Relaxed crystal structures

FeO2 (P42/mnm), relaxed in r2SCAN:
{"group": "P4_2/mnm", "cell": {"a": 4.356, "c": 2.765}, "sites": [["Fe", "2a", 0, 0, 0], ["O", "4f", 0.3013, 0.3013, 0]]}

FeO2 (C2/m), relaxed in r2SCAN:
{"group": "C2/m", "cell": {"a": 4.864, "b": 2.969, "c": 4.619, "beta": 92.17}, "sites": [["Fe", "2a", 0, 0, 0], ["O", "4i", 0.3222, 0, 0.2058]]}

FeO3 (Pm-3m), relaxed in r2SCAN:
{"group": "Pm-3m", "cell": {"a": 3.61}, "sites": [["Fe", "1a", 0, 0, 0], ["O", "3d", 0.5, 0, 0]]}

FeO2 (P42/mnm), relaxed in revTPSS:
{"group": "P4_2/mnm", "cell": {"a": 4.304, "c": 2.862}, "sites": [["Fe", "2a", 0, 0, 0], ["O", "4f", 0.3061, 0.3061, 0]]}

FeO2 (Pbcn), relaxed in r2SCAN:
{"group": "Pbcn", "cell": {"a": 4.362, "b": 5.365, "c": 4.753}, "sites": [["Fe", "4c", 0, 0.1609, 0.25], ["O", "8d", 0.2665, 0.384, 0.4199]]}

FeO3 (Im-3), relaxed in r2SCAN:
{"group": "Im-3", "cell": {"a": 6.798}, "sites": [["Fe", "8c", 0.25, 0.25, 0.25], ["O", "24g", 0, 0.3183, 0.1047]]}
